Relaxed point defects in BaSr8CaSi4Se8 (Pmn21)

Each is one defect in a periodic cell, named by the atoms that it adds and removes. Nearby atoms may have rearranged, and its site needn't be the most stable one. Unless it was free, the lattice is the bulk crystal's, which may come from another functional.

One Se vacancy (Ba4Ca4Se31Si16Sr32), relaxed in r2SCAN:
87
Lattice="-6.2705 0 6.2749 6.2705 0 6.2749 0 33.6124 0" pbc="T T T"
Sr 0 4.256 1.406
Se 0 7.415 1.534
Ca 0 29.283 1.474
Sr 0 10.539 1.556
Se 0 13.684 1.558
Sr 0 16.823 1.557
Se 0 19.972 1.556
Sr 0 23.117 1.562
Se 0 26.298 1.585
Si -1.912 31.491 2.392
Si 1.912 31.491 2.392
Si 0 1.775 3.409
Sr -3.149 29.357 4.504
Sr 3.149 29.357 4.504
Si 0 3.879 4.561
Se -3.129 26.225 4.64
Se 3.129 26.225 4.64
Se -3.134 7.359 4.75
Sr 0 7.378 4.668
Se 3.134 7.359 4.75
Sr -3.135 10.527 4.714
Se 0 10.515 4.692
Sr 3.135 10.527 4.714
Se -3.135 13.674 4.701
Sr 0 13.673 4.695
Se 3.135 13.674 4.701
Sr -3.134 16.818 4.693
Se 0 16.82 4.693
Sr 3.134 16.818 4.693
Se -3.133 19.96 4.685
Sr 0 19.967 4.691
Se 3.133 19.96 4.685
Sr -3.13 23.1 4.674
Se 0 23.124 4.695
Sr 3.13 23.1 4.674
Sr 0 26.296 4.723
Ca -3.128 4.364 4.828
Ca 3.128 4.364 4.828
Ba 0 32.409 5.273
Si -5.069 2.046 5.445
Si 5.069 2.046 5.445
Si -1.203 2.01 5.461
Si 1.203 2.01 5.461
Si -3.261 31.783 6.546
Si 3.261 31.783 6.546
Sr 0 4.265 7.663
Si -3.108 29.674 7.653
Si 3.108 29.674 7.653
Se 0 7.418 7.808
Sr 0 10.539 7.83
Sr -3.135 13.685 7.838
Se 0 13.684 7.832
Sr 3.135 13.685 7.838
Se -3.135 16.828 7.831
Sr 0 16.822 7.83
Se 3.135 16.828 7.831
Sr -3.136 19.968 7.823
Se 0 19.967 7.828
Sr 3.136 19.968 7.823
Se -3.137 23.124 7.81
Sr 0 23.105 7.829
Se 3.137 23.124 7.81
Sr -3.135 26.259 7.775
Sr 3.135 26.259 7.775
Sr -3.136 7.418 7.879
Sr 3.136 7.418 7.879
Se -3.135 10.561 7.852
Se 3.135 10.561 7.852
Se 0 26.255 7.864
Se -3.136 4.418 8.019
Se 3.136 4.418 8.019
Ca 0 29.216 8.069
Ba -3.172 1.139 8.297
Ba 3.172 1.139 8.297
Si -1.955 31.571 8.528
Si 1.955 31.571 8.528
Si 0 1.833 9.664
Si 0 3.917 10.832
Sr 0 7.381 10.945
Se 0 10.516 10.967
Sr 0 13.671 10.97
Se 0 16.814 10.968
Sr 0 19.951 10.967
Se 0 23.068 10.973
Sr 0 26.176 10.992
Se 0 29.19 11.065
Ba 0 32.497 11.3
